Relaxed structures from a DFT study of these cases:
- the reaction Mo(C6H6)2 → Mo(C6H6)* + C6H6 on amorphous Si3N4 with 4.3 NH2 and 4.3 NH per nm²
- Mo(C6H6)2 adsorbed on amorphous Si3N4 with 4.3 NH2 and 4.3 NH per nm²
- the reaction N-H* + Mo(C6H6)2 → N-Mo(C6H6)(C6H6·H)* on amorphous Si3N4 with 4.3 NH2 and 4.3 NH per nm²

They can include metastable forms and reference structures, such as a clean host or a free molecule. Learned potentials proposed many of the starting structures, and made any amorphous part.

A slab (C12H40MoN46Si31), relaxed in r2SCAN+rVV10 with the first 39 atoms held:
130
Lattice="10.7284 0 0 0.5929 10.8538 0 0 0 30" pbc="T T F"
H 2.188 4.547 6
H 5.754 2.33 6.18
H 10.494 4.26 6.169
H 3.997 7.335 6.398
H 6.981 8.052 6.418
H 3.483 2.948 6.589
H 6.258 10.457 6.727
H 5.228 4.858 6.786
Si 1.007 4.578 6.898
H 1.956 8.568 7.009
H 10.335 1.802 7.178
N 3.734 6.919 7.282
Si 5.192 1.868 7.478
N 3.711 2.662 7.536
N 8.811 6.255 7.483
H 2.967 10.382 7.474
N 5.474 0.144 7.553
H 8.732 0.884 7.606
H 11.187 8.916 7.608
N 0.959 6.191 7.706
Si 7.428 7.49 7.714
N 8.138 0.096 7.828
Si 4.791 5.75 7.882
Si 2.231 7.385 7.867
N 10.335 8.554 8.019
N 1.193 3.546 8.276
Si 10.277 6.88 8.401
N 3.258 10.443 8.433
Si 10.619 2.415 8.501
N 6.178 6.616 8.522
Si 6.696 0.455 8.708
N 6.376 2.136 8.84
Si 2.89 3.427 8.774
Si 9.291 9.658 8.783
Si 8.696 4.95 8.914
N 7.897 8.588 8.904
N 9.094 3.269 8.985
N 3.942 4.813 9.137
N 2.371 7.853 9.543
Si 2.261 0.795 9.616
N 0.538 1.139 9.563
Si 3.484 9.261 9.629
Si 7.496 3.029 9.839
N 9.805 5.956 9.787
N 7.275 4.741 9.895
N 3.078 2.259 9.994
N 4.978 8.625 9.997
Si 6.636 8.917 10.037
Si 6.422 6.2 10.216
N 7.098 10.531 10.342
N 9.641 10.524 10.316
Si 3.916 5.098 10.822
N 3.425 10.559 10.808
Si 10.523 0.268 10.897
Si 1.961 7.069 11.097
N 7.032 7.592 11.099
N 5.011 6.283 11.248
N 2.288 5.347 11.261
N 7.786 2.459 11.46
Si 10.04 5.742 11.452
Si 8.419 10.344 11.509
Si 3.649 2.447 11.62
N 4.627 3.793 11.598
Si 4.7 7.944 11.613
N 0.968 9.679 11.598
N 10.529 4.113 11.843
N 11.106 7.058 11.752
N 3.032 7.992 12.14
N 4.737 1.27 12.24
N 10.473 1.349 12.275
Si 9.432 2.771 12.282
Si 4.375 10.707 12.264
Si 1.473 4.262 12.395
Si 10.634 8.579 12.41
N 8.956 8.868 12.371
Si 6.442 1.78 12.541
H 5.071 4.023 12.481
N 8.735 6.033 12.52
Si 7.914 7.514 12.544
N 2.217 2.689 12.574
N 5.257 9.278 12.589
Si 2.143 9.367 12.834
N 7.373 0.392 12.899
Si 1.264 1.399 13.229
H 8.524 5.299 13.187
N 2.939 10.831 13.319
H 5.785 9.126 13.442
H 7.798 10.665 13.709
N 6.18 2.869 13.834
N 8.991 3.199 13.912
N 1.649 5 13.94
N 0.852 8.823 13.862
H 1.416 5.981 14.009
N 7.031 7.649 14.032
H 6.913 3.45 14.21
H 6.321 6.946 14.207
H 8.568 2.435 14.43
H 5.367 2.772 14.419
H 9.821 3.471 14.429
H 1.332 4.484 14.749
H 0.89 8.219 14.67
N 0.778 1.85 14.827
H 7.628 7.712 14.855
H 9.409 9.828 14.927
H 9.889 6.136 14.971
H 10.701 1.352 15.185
H 1.524 1.772 15.508
H 7.161 9.57 16.043
C 9.321 9.819 16.008
H 7.693 5.804 16.107
C 9.829 6.181 16.053
H 1.227 6.55 16.346
H 0.726 10.04 16.298
C 8.063 9.662 16.64
C 8.58 5.999 16.698
C 10.993 6.415 16.828
C 10.495 9.938 16.792
Mo 9.458 8.001 17.402
C 8.49 6.058 18.11
C 7.977 9.617 18.053
C 10.905 6.469 18.241
C 10.41 9.901 18.205
H 7.016 9.486 18.534
H 7.531 5.932 18.597
H 1.064 6.666 18.831
C 9.151 9.738 18.836
H 0.58 9.981 18.805
C 9.653 6.293 18.882
H 9.089 9.696 19.917
H 9.585 6.351 19.962

A slab (C12H40MoN46Si31), relaxed in r2SCAN+rVV10 with the first 39 atoms held:
130
Lattice="10.7284 0 0 0.5929 10.8538 0 0 0 30" pbc="T T F"
H 2.188 4.547 6
H 5.754 2.33 6.18
H 10.494 4.26 6.169
H 3.997 7.335 6.398
H 6.981 8.052 6.418
H 3.483 2.948 6.589
H 6.258 10.457 6.727
H 5.228 4.858 6.786
Si 1.007 4.578 6.898
H 1.956 8.568 7.009
H 10.335 1.802 7.178
N 3.734 6.919 7.282
Si 5.192 1.868 7.478
N 3.711 2.662 7.536
N 8.811 6.255 7.483
H 2.967 10.382 7.474
N 5.474 0.144 7.553
H 8.732 0.884 7.606
H 11.187 8.916 7.608
N 0.959 6.191 7.706
Si 7.428 7.49 7.714
N 8.138 0.096 7.828
Si 4.791 5.75 7.882
Si 2.231 7.385 7.867
N 10.335 8.554 8.019
N 1.193 3.546 8.276
Si 10.277 6.88 8.401
N 3.258 10.443 8.433
Si 10.619 2.415 8.501
N 6.178 6.616 8.522
Si 6.696 0.455 8.708
N 6.376 2.136 8.84
Si 2.89 3.427 8.774
Si 9.291 9.658 8.783
Si 8.696 4.95 8.914
N 7.897 8.588 8.904
N 9.094 3.269 8.985
N 3.942 4.813 9.137
N 2.371 7.853 9.543
Si 2.254 0.796 9.614
N 0.535 1.141 9.565
Si 3.478 9.263 9.64
Si 7.493 3.033 9.843
N 9.792 5.972 9.783
N 7.277 4.75 9.898
N 3.069 2.266 10.002
N 4.979 8.639 9.992
Si 6.628 8.929 10.013
Si 6.413 6.207 10.22
N 7.103 10.533 10.34
N 9.651 10.518 10.306
Si 3.931 5.08 10.824
N 3.4 10.565 10.811
Si 10.529 0.259 10.904
Si 2.004 7.086 11.111
N 6.951 7.638 11.149
N 5.001 6.277 11.229
N 2.327 5.352 11.329
Si 10.044 5.746 11.436
N 7.773 2.463 11.465
Si 8.433 10.285 11.49
Si 3.649 2.444 11.623
N 4.656 3.775 11.606
Si 4.791 7.953 11.634
N 0.959 9.67 11.618
N 0.41 7.042 11.739
N 10.519 4.092 11.766
N 3.082 8.026 12.137
N 4.716 1.247 12.233
N 10.476 1.348 12.279
Si 9.418 2.766 12.272
N 8.968 8.812 12.314
Si 4.324 10.701 12.285
Si 1.425 4.253 12.367
Si 10.641 8.549 12.417
Si 6.434 1.735 12.525
H 5.032 4.048 12.507
N 8.754 6.022 12.523
N 2.22 2.723 12.592
Si 7.9 7.481 12.583
N 5.222 9.288 12.698
N 7.255 0.263 12.856
Si 2.131 9.356 12.856
H 6.181 9.575 12.876
H 8.587 5.27 13.187
Si 1.261 1.419 13.252
N 2.899 10.839 13.326
H 1.112 6.054 13.707
H 3.698 6.116 13.709
H 7.616 0.026 13.767
N 6.281 2.735 13.898
N 9.036 3.22 13.898
N 1.223 5.069 13.947
N 0.859 8.762 13.875
H 6.729 3.632 13.995
N 7.036 7.449 14.044
H 6.199 7.971 14.247
H 8.294 2.696 14.348
H 0.307 4.798 14.3
H 3.596 3.65 14.379
H 5.443 2.695 14.457
H 9.879 3.055 14.456
H 0.994 8.083 14.616
C 3.961 5.783 14.705
H 7.15 6.683 14.689
N 0.803 1.951 14.822
C 3.924 4.41 15.077
H 1.494 2.484 15.344
H 0.363 1.272 15.43
H 4.095 7.761 15.537
C 4.197 6.703 15.761
H 10.168 6.712 15.874
Mo 2.223 5.441 16.097
H 10.142 4.284 16.423
C 4.148 4.143 16.457
C 10.886 6.319 16.586
H 4.002 3.127 16.809
C 5.155 6.288 16.803
H 1.199 8.212 16.837
C 10.873 4.928 16.896
C 5.137 4.991 17.149
C 1.185 7.158 17.079
H 5.867 6.998 17.212
C 1.146 4.362 17.719
H 5.832 4.558 17.86
H 1.132 3.306 17.952
C 2.146 6.604 17.997
C 2.12 5.235 18.319
H 2.946 7.222 18.382
H 2.901 4.826 18.946

A slab (C12H40MoN46Si31), relaxed in r2SCAN+rVV10 with the first 39 atoms held:
130
Lattice="10.7284 0 0 0.5929 10.8538 0 0 0 30" pbc="T T F"
H 2.188 4.547 6
H 5.754 2.33 6.18
H 10.494 4.26 6.169
H 3.997 7.335 6.398
H 6.981 8.052 6.418
H 3.483 2.948 6.589
H 6.258 10.457 6.727
H 5.228 4.858 6.786
Si 1.007 4.578 6.898
H 1.956 8.568 7.009
H 10.335 1.802 7.178
N 3.734 6.919 7.282
Si 5.192 1.868 7.478
N 3.711 2.662 7.536
N 8.811 6.255 7.483
H 2.967 10.382 7.474
N 5.474 0.144 7.553
H 8.732 0.884 7.606
H 11.187 8.916 7.608
N 0.959 6.191 7.706
Si 7.428 7.49 7.714
N 8.138 0.096 7.828
Si 4.791 5.75 7.882
Si 2.231 7.385 7.867
N 10.335 8.554 8.019
N 1.193 3.546 8.276
Si 10.277 6.88 8.401
N 3.258 10.443 8.433
Si 10.619 2.415 8.501
N 6.178 6.616 8.522
Si 6.696 0.455 8.708
N 6.376 2.136 8.84
Si 2.89 3.427 8.774
Si 9.291 9.658 8.783
Si 8.696 4.95 8.914
N 7.897 8.588 8.904
N 9.094 3.269 8.985
N 3.942 4.813 9.137
N 2.371 7.853 9.543
Si 2.262 0.794 9.616
N 0.539 1.139 9.56
Si 3.485 9.26 9.628
Si 7.496 3.029 9.838
N 9.803 5.96 9.787
N 7.274 4.741 9.893
N 3.079 2.26 9.995
N 4.979 8.625 9.999
Si 6.638 8.916 10.039
Si 6.422 6.199 10.216
N 7.097 10.53 10.344
N 9.638 10.525 10.314
Si 3.914 5.098 10.822
N 3.429 10.559 10.808
Si 10.522 0.268 10.891
Si 1.96 7.069 11.099
N 7.032 7.589 11.1
N 5.01 6.282 11.249
N 2.287 5.346 11.26
N 7.787 2.459 11.459
Si 10.04 5.743 11.451
Si 8.42 10.34 11.51
Si 3.652 2.446 11.621
N 4.626 3.793 11.599
Si 4.701 7.944 11.614
N 0.968 9.678 11.582
N 10.53 4.111 11.829
N 11.108 7.057 11.76
N 3.033 7.992 12.142
N 4.742 1.269 12.241
N 10.476 1.35 12.269
Si 9.435 2.772 12.273
Si 4.381 10.705 12.262
Si 1.469 4.259 12.39
Si 10.635 8.584 12.413
N 8.955 8.863 12.371
Si 6.449 1.777 12.544
H 5.076 4.026 12.478
N 8.733 6.028 12.518
Si 7.914 7.508 12.546
N 2.219 2.687 12.574
N 5.261 9.275 12.59
Si 2.14 9.374 12.821
N 7.384 0.391 12.901
Si 1.266 1.394 13.222
H 8.554 5.309 13.21
N 2.944 10.831 13.314
H 5.766 9.12 13.457
H 7.836 10.664 13.716
N 6.193 2.862 13.84
N 9.008 3.206 13.905
N 1.635 4.956 13.948
N 0.853 8.843 13.856
N 7.023 7.629 14.035
H 1.35 5.909 14.119
H 6.909 3.474 14.197
H 6.325 6.914 14.206
H 8.574 2.451 14.426
H 5.366 2.789 14.409
H 9.854 3.456 14.407
H 0.939 8.23 14.659
N 0.783 1.814 14.836
H 1.436 4.374 14.75
H 10.05 6.474 14.931
H 3.077 7.197 14.881
H 7.611 7.69 14.859
H 10.725 1.265 15.166
H 1.539 1.689 15.5
H 9.776 8.771 15.896
C 10.096 6.624 16.006
C 3.018 7.281 15.962
H 2.669 9.424 15.954
H 3.312 5.161 16.28
H 10.475 4.527 16.439
C 9.918 7.92 16.556
C 2.795 8.54 16.572
C 3.165 6.121 16.76
C 10.327 5.517 16.859
Mo 1.175 7.097 17.339
C 9.963 8.107 17.959
C 2.725 8.639 17.982
C 3.107 6.222 18.171
C 10.367 5.703 18.263
H 9.842 9.098 18.38
H 2.535 9.598 18.451
H 3.22 5.336 18.785
C 10.182 6.996 18.812
C 2.888 7.481 18.782
H 10.552 4.859 18.916
H 10.229 7.139 19.886
H 2.823 7.554 19.862

A slab (C12H40MoN46Si31), relaxed in r2SCAN+rVV10 with the first 39 atoms held:
130
Lattice="10.7284 0 0 0.5929 10.8538 0 0 0 30" pbc="T T F"
H 2.188 4.547 6
H 5.754 2.33 6.18
H 10.494 4.26 6.169
H 3.997 7.335 6.398
H 6.981 8.052 6.418
H 3.483 2.948 6.589
H 6.258 10.457 6.727
H 5.228 4.858 6.786
Si 1.007 4.578 6.898
H 1.956 8.568 7.009
H 10.335 1.802 7.178
N 3.734 6.919 7.282
Si 5.192 1.868 7.478
N 3.711 2.662 7.536
N 8.811 6.255 7.483
H 2.967 10.382 7.474
N 5.474 0.144 7.553
H 8.732 0.884 7.606
H 11.187 8.916 7.608
N 0.959 6.191 7.706
Si 7.428 7.49 7.714
N 8.138 0.096 7.828
Si 4.791 5.75 7.882
Si 2.231 7.385 7.867
N 10.335 8.554 8.019
N 1.193 3.546 8.276
Si 10.277 6.88 8.401
N 3.258 10.443 8.433
Si 10.619 2.415 8.501
N 6.178 6.616 8.522
Si 6.696 0.455 8.708
N 6.376 2.136 8.84
Si 2.89 3.427 8.774
Si 9.291 9.658 8.783
Si 8.696 4.95 8.914
N 7.897 8.588 8.904
N 9.094 3.269 8.985
N 3.942 4.813 9.137
N 2.371 7.853 9.543
Si 2.256 0.797 9.612
N 0.537 1.142 9.563
Si 3.477 9.262 9.641
Si 7.492 3.033 9.842
N 9.792 5.975 9.784
N 7.279 4.751 9.901
N 3.07 2.268 10.002
N 4.981 8.642 9.987
Si 6.629 8.932 10.012
Si 6.413 6.208 10.219
N 7.108 10.534 10.34
N 9.654 10.519 10.302
Si 3.931 5.079 10.826
N 3.404 10.567 10.808
Si 10.53 0.26 10.899
Si 2.008 7.084 11.12
N 5.002 6.278 11.226
N 6.946 7.642 11.152
N 2.329 5.35 11.337
Si 10.048 5.752 11.437
N 7.775 2.457 11.46
Si 8.441 10.286 11.489
Si 3.654 2.443 11.623
N 4.66 3.775 11.604
Si 4.797 7.954 11.628
N 0.961 9.676 11.619
N 10.521 4.1 11.768
N 0.417 7.034 11.757
N 3.089 8.036 12.127
N 4.724 1.245 12.227
N 10.472 1.356 12.273
Si 9.42 2.775 12.259
N 8.977 8.811 12.309
Si 4.332 10.701 12.277
Si 1.432 4.255 12.379
Si 10.652 8.548 12.425
Si 6.437 1.732 12.528
H 5.053 4.044 12.499
N 8.764 6.033 12.53
N 2.229 2.716 12.601
Si 7.904 7.488 12.582
N 5.228 9.289 12.693
N 7.276 0.271 12.855
Si 2.137 9.358 12.853
H 6.186 9.571 12.878
H 8.528 5.255 13.142
Si 1.258 1.409 13.235
N 2.909 10.843 13.321
H 3.654 6.269 13.678
H 8.168 10.834 13.774
N 6.253 2.724 13.902
N 8.986 3.241 13.87
N 0.874 8.761 13.878
N 1.228 4.89 14.029
H 0.468 5.565 14.026
N 7.04 7.466 14.042
H 6.76 3.577 14.067
H 6.176 7.949 14.229
H 8.349 2.623 14.359
H 5.396 2.693 14.429
H 9.817 3.319 14.445
H 3.66 3.838 14.435
H 0.89 4.079 14.554
H 1.044 8.024 14.557
C 3.959 5.988 14.675
H 7.189 6.727 14.713
N 0.772 1.892 14.825
C 3.982 4.631 15.099
H 10.793 1.301 15.246
H 4.039 8 15.433
H 1.542 1.974 15.481
C 4.177 6.955 15.694
H 10.205 6.964 15.848
Mo 2.252 5.66 16.098
H 10.163 4.543 16.446
C 4.237 4.415 16.479
C 10.928 6.572 16.556
C 5.159 6.61 16.74
H 1.268 8.45 16.764
H 4.13 3.409 16.869
C 10.898 5.191 16.908
C 1.237 7.405 17.039
C 5.19 5.328 17.134
H 5.846 7.36 17.119
C 1.161 4.628 17.747
H 5.901 4.95 17.861
H 1.127 3.58 18.007
C 2.186 6.866 17.975
C 2.157 5.5 18.312
H 2.997 7.483 18.339
H 2.932 5.095 18.948

A slab (C12H40MoN46Si31), relaxed in r2SCAN+rVV10 with the first 39 atoms held:
130
Lattice="10.7284 0 0 0.5929 10.8538 0 0 0 30" pbc="T T F"
H 2.188 4.547 6
H 5.754 2.33 6.18
H 10.494 4.26 6.169
H 3.997 7.335 6.398
H 6.981 8.052 6.418
H 3.483 2.948 6.589
H 6.258 10.457 6.727
H 5.228 4.858 6.786
Si 1.007 4.578 6.898
H 1.956 8.568 7.009
H 10.335 1.802 7.178
N 3.734 6.919 7.282
Si 5.192 1.868 7.478
N 3.711 2.662 7.536
N 8.811 6.255 7.483
H 2.967 10.382 7.474
N 5.474 0.144 7.553
H 8.732 0.884 7.606
H 11.187 8.916 7.608
N 0.959 6.191 7.706
Si 7.428 7.49 7.714
N 8.138 0.096 7.828
Si 4.791 5.75 7.882
Si 2.231 7.385 7.867
N 10.335 8.554 8.019
N 1.193 3.546 8.276
Si 10.277 6.88 8.401
N 3.258 10.443 8.433
Si 10.619 2.415 8.501
N 6.178 6.616 8.522
Si 6.696 0.455 8.708
N 6.376 2.136 8.84
Si 2.89 3.427 8.774
Si 9.291 9.658 8.783
Si 8.696 4.95 8.914
N 7.897 8.588 8.904
N 9.094 3.269 8.985
N 3.942 4.813 9.137
N 2.371 7.853 9.543
Si 2.263 0.796 9.617
N 0.541 1.136 9.557
Si 3.487 9.26 9.629
Si 7.497 3.029 9.838
N 9.793 5.972 9.783
N 7.275 4.74 9.894
N 3.067 2.268 10.01
N 4.983 8.625 9.995
Si 6.64 8.918 10.04
Si 6.425 6.2 10.217
N 7.105 10.531 10.345
N 9.649 10.523 10.312
Si 3.92 5.091 10.825
N 3.432 10.559 10.807
Si 10.527 0.273 10.896
Si 1.968 7.06 11.098
N 7.03 7.593 11.108
N 5.013 6.279 11.246
N 2.298 5.336 11.283
Si 10.03 5.748 11.438
N 7.789 2.458 11.458
Si 8.432 10.335 11.507
Si 3.647 2.449 11.639
N 4.632 3.789 11.603
Si 4.712 7.942 11.61
N 0.968 9.688 11.614
N 10.516 4.111 11.775
N 0.385 7.051 11.754
N 3.039 7.996 12.127
N 4.745 1.27 12.247
N 10.486 1.366 12.262
Si 9.439 2.78 12.267
Si 4.388 10.702 12.261
Si 1.425 4.247 12.39
Si 10.647 8.573 12.42
N 8.972 8.861 12.363
Si 6.459 1.767 12.538
H 5.128 4.008 12.461
N 8.729 6.027 12.513
N 2.223 2.705 12.622
Si 7.924 7.515 12.551
N 5.264 9.272 12.589
Si 2.154 9.369 12.831
N 7.391 0.382 12.898
Si 1.263 1.382 13.25
H 8.586 5.327 13.233
N 2.96 10.828 13.315
H 5.792 9.116 13.442
H 7.849 10.657 13.715
N 6.219 2.869 13.825
N 9.063 3.243 13.902
N 0.878 8.797 13.873
N 1.268 4.911 13.974
H 0.988 5.883 14.004
N 7.071 7.685 14.047
H 6.967 3.451 14.172
H 3.2 6.973 14.311
H 6.393 6.981 14.318
H 9.902 3.607 14.353
H 8.686 2.505 14.483
H 5.465 2.716 14.475
H 4.335 4.773 14.486
H 2.015 4.762 14.64
H 0.993 8.124 14.619
H 7.662 7.878 14.845
N 0.754 1.647 14.876
H 10.564 1.275 15.077
C 3.87 6.788 15.141
C 4.525 5.533 15.236
H 1.402 1.252 15.546
H 3.61 8.75 16.031
C 4.113 7.791 16.11
C 5.425 5.28 16.304
H 5.924 4.321 16.385
H 1.454 3.635 16.478
H 0.431 5.897 16.486
C 1.742 4.35 17.242
C 1.156 5.639 17.249
Mo 3.43 5.907 17.2
C 5.012 7.54 17.176
C 5.67 6.287 17.271
H 5.19 8.301 17.927
H 6.351 6.094 18.091
H 3.156 3.025 18.22
C 2.696 4.006 18.23
C 1.517 6.581 18.244
H 1.074 7.57 18.242
C 3.058 4.946 19.228
C 2.465 6.232 19.236
H 3.796 4.685 19.978
H 2.748 6.954 19.994

A slab (C12H40MoN46Si31), relaxed in r2SCAN+rVV10 with the first 39 atoms held:
130
Lattice="10.7284 0 0 0.5929 10.8538 0 0 0 30" pbc="T T F"
H 2.188 4.547 6
H 5.754 2.33 6.18
H 10.494 4.26 6.169
H 3.997 7.335 6.398
H 6.981 8.052 6.418
H 3.483 2.948 6.589
H 6.258 10.457 6.727
H 5.228 4.858 6.786
Si 1.007 4.578 6.898
H 1.956 8.568 7.009
H 10.335 1.802 7.178
N 3.734 6.919 7.282
Si 5.192 1.868 7.478
N 3.711 2.662 7.536
N 8.811 6.255 7.483
H 2.967 10.382 7.474
N 5.474 0.144 7.553
H 8.732 0.884 7.606
H 11.187 8.916 7.608
N 0.959 6.191 7.706
Si 7.428 7.49 7.714
N 8.138 0.096 7.828
Si 4.791 5.75 7.882
Si 2.231 7.385 7.867
N 10.335 8.554 8.019
N 1.193 3.546 8.276
Si 10.277 6.88 8.401
N 3.258 10.443 8.433
Si 10.619 2.415 8.501
N 6.178 6.616 8.522
Si 6.696 0.455 8.708
N 6.376 2.136 8.84
Si 2.89 3.427 8.774
Si 9.291 9.658 8.783
Si 8.696 4.95 8.914
N 7.897 8.588 8.904
N 9.094 3.269 8.985
N 3.942 4.813 9.137
N 2.371 7.853 9.543
Si 2.263 0.796 9.618
N 0.54 1.136 9.559
Si 3.487 9.26 9.628
Si 7.497 3.029 9.838
N 9.793 5.973 9.784
N 7.275 4.74 9.894
N 3.068 2.267 10.009
N 4.983 8.625 9.991
Si 6.64 8.919 10.039
Si 6.425 6.199 10.217
N 7.104 10.531 10.346
N 9.647 10.522 10.313
Si 3.92 5.091 10.825
N 3.432 10.559 10.807
Si 10.526 0.27 10.897
Si 1.968 7.061 11.097
N 7.027 7.594 11.109
N 5.012 6.28 11.245
N 2.297 5.338 11.28
Si 10.033 5.745 11.439
N 7.79 2.456 11.457
Si 8.431 10.334 11.509
Si 3.649 2.45 11.638
N 4.632 3.791 11.608
Si 4.715 7.944 11.606
N 0.965 9.684 11.612
N 10.519 4.105 11.768
N 0.387 7.047 11.759
N 3.04 7.996 12.125
N 4.745 1.271 12.248
N 10.484 1.359 12.267
Si 9.439 2.778 12.268
Si 4.387 10.704 12.26
Si 1.428 4.246 12.385
Si 10.648 8.569 12.426
N 8.972 8.859 12.367
Si 6.46 1.772 12.54
H 5.104 4.015 12.479
N 8.73 6.024 12.512
N 2.224 2.703 12.618
Si 7.925 7.511 12.55
N 5.262 9.274 12.588
Si 2.153 9.369 12.826
N 7.388 0.382 12.899
Si 1.264 1.387 13.246
H 8.584 5.323 13.231
N 2.956 10.828 13.313
H 5.814 9.124 13.427
H 7.854 10.662 13.72
N 6.219 2.878 13.825
N 9.058 3.248 13.898
N 0.884 8.796 13.875
N 1.288 4.917 13.965
H 1.14 5.916 14.011
N 7.064 7.676 14.044
H 3.398 6.712 14.119
H 6.979 3.44 14.179
H 9.903 3.604 14.343
H 6.363 6.99 14.298
H 8.705 2.495 14.478
H 5.482 2.705 14.488
H 1.033 8.118 14.612
H 1.955 4.649 14.674
N 0.754 1.71 14.863
H 7.652 7.844 14.851
H 10.659 1.183 15.127
C 3.886 6.726 15.086
H 4.177 4.579 15.151
H 3.745 8.887 15.308
H 1.476 1.514 15.545
C 4.329 5.516 15.676
C 4.083 7.959 15.758
H 10.845 6.446 15.922
H 0.912 4.283 16.836
C 0.685 6.438 16.845
C 4.972 5.533 16.939
C 4.733 7.978 17.017
H 0.654 8.595 17.102
Mo 2.957 6.567 17.171
H 5.305 4.608 17.395
C 1.127 5.201 17.373
C 0.973 7.648 17.524
H 4.881 8.918 17.537
C 5.179 6.768 17.605
C 1.849 5.172 18.591
H 5.667 6.784 18.573
C 1.694 7.618 18.742
H 2.202 4.229 18.992
C 2.13 6.381 19.277
H 1.928 8.543 19.257
H 2.694 6.36 20.203

A slab (C6H34MoN46Si31), relaxed in r2SCAN+rVV10 with the first 39 atoms held:
118
Lattice="10.7284 0 0 0.5929 10.8538 0 0 0 30" pbc="T T F"
H 2.188 4.547 6
H 5.754 2.33 6.18
H 10.494 4.26 6.169
H 3.997 7.335 6.398
H 6.981 8.052 6.418
H 3.483 2.948 6.589
H 6.258 10.457 6.727
H 5.228 4.858 6.786
Si 1.007 4.578 6.898
H 1.956 8.568 7.009
H 10.335 1.802 7.178
N 3.734 6.919 7.282
Si 5.192 1.868 7.478
N 3.711 2.662 7.536
N 8.811 6.255 7.483
H 2.967 10.382 7.474
N 5.474 0.144 7.553
H 8.732 0.884 7.606
H 11.187 8.916 7.608
N 0.959 6.191 7.706
Si 7.428 7.49 7.714
N 8.138 0.096 7.828
Si 4.791 5.75 7.882
Si 2.231 7.385 7.867
N 10.335 8.554 8.019
N 1.193 3.546 8.276
Si 10.277 6.88 8.401
N 3.258 10.443 8.433
Si 10.619 2.415 8.501
N 6.178 6.616 8.522
Si 6.696 0.455 8.708
N 6.376 2.136 8.84
Si 2.89 3.427 8.774
Si 9.291 9.658 8.783
Si 8.696 4.95 8.914
N 7.897 8.588 8.904
N 9.094 3.269 8.985
N 3.942 4.813 9.137
N 2.371 7.853 9.543
Si 2.252 0.795 9.618
N 0.535 1.139 9.574
Si 3.476 9.266 9.637
Si 7.49 3.033 9.842
N 9.793 5.957 9.772
N 7.278 4.751 9.903
N 3.061 2.27 10.013
N 4.967 8.631 10.01
Si 6.622 8.927 10.021
Si 6.408 6.206 10.219
N 7.113 10.534 10.335
N 9.683 10.497 10.316
Si 3.924 5.082 10.818
N 3.386 10.558 10.814
Si 10.557 0.245 10.935
Si 1.992 7.068 11.088
N 6.956 7.63 11.143
N 5.001 6.271 11.233
N 2.302 5.337 11.251
Si 10.043 5.757 11.424
N 7.764 2.458 11.463
Si 8.442 10.313 11.487
Si 3.634 2.455 11.64
N 4.646 3.78 11.606
N 0.395 7.063 11.66
Si 4.751 7.933 11.655
N 0.993 9.698 11.744
N 10.518 4.123 11.81
N 4.696 1.247 12.244
N 3.04 7.942 12.197
N 10.467 1.381 12.277
Si 9.412 2.787 12.267
N 8.962 8.84 12.308
Si 4.288 10.704 12.291
Si 1.44 4.302 12.366
Si 10.628 8.537 12.368
Si 6.411 1.746 12.535
H 5.04 4.063 12.495
N 8.787 6.061 12.533
N 2.221 2.762 12.633
Si 7.91 7.502 12.558
N 5.191 9.289 12.677
N 7.298 0.314 12.861
H 6.147 9.545 12.892
H 8.506 5.285 13.127
Si 2.153 9.298 13.071
Si 1.24 1.445 13.249
N 2.288 0.027 13.352
H 8.026 10.759 13.772
N 6.199 2.756 13.899
N 8.973 3.266 13.876
N 1.4 5.217 13.9
N 0.749 8.476 13.9
N 7.03 7.467 14.002
H 6.766 3.564 14.098
H 0.471 5.604 14.061
H 6.131 7.885 14.16
H 8.406 2.613 14.404
H 5.309 2.761 14.369
H 9.805 3.46 14.425
Mo 2.541 7.22 14.605
H 1.577 4.595 14.685
H 11.131 8.979 14.709
N 0.737 1.894 14.843
H 7.456 7.137 14.852
H 10.625 1.445 15.183
H 5.053 8.754 15.224
H 5.37 6.205 15.387
H 1.459 1.79 15.545
C 4.288 8.105 15.631
C 4.458 6.689 15.709
C 3.117 8.739 16.146
H 3.018 9.817 16.076
H 3.459 4.833 16.168
C 3.39 5.918 16.21
C 2.052 7.944 16.629
C 2.171 6.528 16.656
H 1.343 5.922 17.005
H 1.128 8.408 16.962
